Relaxed structures: I-42d ZnSnAs2(110) on Fm-3m Li2Se(110)

1 cell of ZnSnAs2(110) on 2 of Li2Se(110), with [1-1-1] along [1-1-2]; the film is strained by +1.8% and +1.7% in the plane and −1.0% along its normal. The learned potential PET-MAD placed the film on the substrate, for up to three pairs of terminations. DFT then relaxed up to 6 Å on each side of the interface, with the rest of the substrate held and the rest of the film rigid, and the same atoms of each slab alone.

The interface (22 As, 36 Li, 18 Se, 11 Sn and 11 Zn atoms), relaxed in r2SCAN+rVV10:
98
Lattice="4.2101 5.9539 0 -4.2101 5.9539 0 0 0 53.76" pbc="T T F"
Se -4.207 5.953 7.089
Se 0.004 5.953 7.089
Li -2.101 4.629 7.187
Li 2.109 4.629 7.187
Li -2.103 7.276 7.193
Li 2.107 7.276 7.193
Se -2.102 2.977 9.133
Se -2.102 8.931 9.133
Li -0.001 1.465 9.172
Li 0.001 4.489 9.175
Li -0.001 7.419 9.172
Li 0.001 10.443 9.175
Li -2.101 4.47 11.269
Li 2.109 4.47 11.269
Se -4.209 5.954 11.285
Se 0.001 5.954 11.285
Li -2.105 7.441 11.269
Li 2.105 7.441 11.269
Li 0 1.489 13.363
Se -2.105 2.977 13.363
Se 2.105 2.977 13.363
Li 0 4.465 13.363
Li 0 7.442 13.363
Li 0 10.419 13.363
Se 0 0 15.468
Li -2.105 4.465 15.468
Li 2.105 4.465 15.468
Se 0 5.954 15.468
Li -2.105 7.442 15.468
Li 2.105 7.442 15.468
Li 0 1.489 17.573
Se -2.105 2.977 17.573
Se 2.105 2.977 17.573
Li 0 4.465 17.573
Li 0 7.442 17.573
Li 0 10.419 17.573
Li -2.109 4.464 19.666
Li 2.104 4.467 19.669
Se -0.003 5.954 19.684
Se 4.208 5.954 19.657
Li -2.112 7.438 19.666
Li 2.106 7.438 19.664
Li -0.003 7.491 21.749
Li 0.007 10.423 21.746
Li -0.007 1.492 21.761
Li -0.017 4.433 21.763
Se -2.11 8.923 21.758
Se 2.099 8.919 21.751
Li 2.148 4.575 23.701
Se -0.005 0.026 23.832
Li -2.173 4.518 23.767
Se -0.005 5.986 23.885
Li -2.183 7.528 24.022
Li 2.177 7.527 24.029
As -2.212 3.23 25.978
As 2.187 3.32 25.969
Zn 0.062 10.699 26.133
Sn -0.071 4.648 26.233
As -0.128 0.419 27.952
Zn 2.082 7.872 28.019
Sn -2.122 7.787 28.1
As 0.096 6.373 28.181
As -2.037 3.366 30.001
Zn -0.03 4.839 30.112
Sn -0.016 10.803 30.083
As 1.994 3.381 30.203
As -0.122 6.356 32.048
Zn -2.131 7.826 32.137
Sn 2.086 7.811 32.144
As 0.079 0.39 32.235
As 2.183 3.368 34.096
Sn -0.019 4.833 34.186
Zn -0.025 10.8 34.194
As -2.226 3.378 34.282
As -0.122 0.402 36.145
Sn -2.124 7.811 36.24
Zn 2.079 7.826 36.234
As 0.079 6.344 36.331
As -2.027 3.368 38.192
Zn -0.025 4.846 38.29
Sn -0.019 10.787 38.282
As 1.984 3.378 38.379
As -0.122 6.356 40.241
Zn -2.131 7.826 40.33
Sn 2.086 7.811 40.337
As 0.079 0.39 40.428
As 2.185 3.361 42.27
Sn -0.01 4.838 42.376
Zn -0.022 10.785 42.363
As -2.216 3.363 42.492
As -0.158 0.431 44.314
Sn -2.132 7.792 44.435
As 0.093 6.37 44.514
Zn 2.076 7.907 44.551
Zn -0.088 4.454 46.002
Sn 0.06 10.398 46.019
As 2.023 3.248 46.649
As -2.05 3.195 46.694

The strained slab of I-42d ZnSnAs2(110) alone (22 As, 11 Sn and 11 Zn atoms), relaxed in r2SCAN+rVV10:
44
Lattice="4.2101 5.9539 0 -4.2101 5.9539 0 0 0 34.56" pbc="T T F"
As -2.198 3.189 6.819
As 2.139 3.258 6.89
Sn -0.109 4.442 7.525
Zn 0.043 10.371 7.537
As -0.134 0.402 8.999
Zn 2.112 7.913 8.972
Sn -2.131 7.793 9.086
As 0.112 6.407 9.201
As -2.043 3.358 11.027
Sn -0.032 10.794 11.14
As 1.988 3.356 11.232
Zn -0.019 4.83 11.156
As -0.124 6.355 13.089
Zn -2.133 7.825 13.178
Sn 2.084 7.81 13.184
As 0.077 0.389 13.275
As 2.181 3.367 15.136
Sn -0.021 4.832 15.226
Zn -0.027 10.799 15.234
As -2.228 3.377 15.323
As -0.124 0.401 17.185
Sn -2.126 7.81 17.281
Zn 2.077 7.825 17.274
As 0.077 6.343 17.372
As -2.029 3.367 19.232
Zn -0.027 4.845 19.33
Sn -0.021 10.786 19.323
As 1.982 3.377 19.419
As -0.124 6.355 21.282
Zn -2.133 7.825 21.371
Sn 2.084 7.81 21.377
As 0.077 0.389 21.468
As 2.183 3.36 23.31
Sn -0.012 4.838 23.416
Zn -0.024 10.784 23.404
As -2.218 3.362 23.532
As -0.16 0.43 25.355
Sn -2.134 7.791 25.476
As 0.091 6.37 25.555
Zn 2.074 7.906 25.591
Zn -0.09 4.453 27.042
Sn 0.058 10.397 27.059
As -2.052 3.194 27.734
As 2.021 3.247 27.689
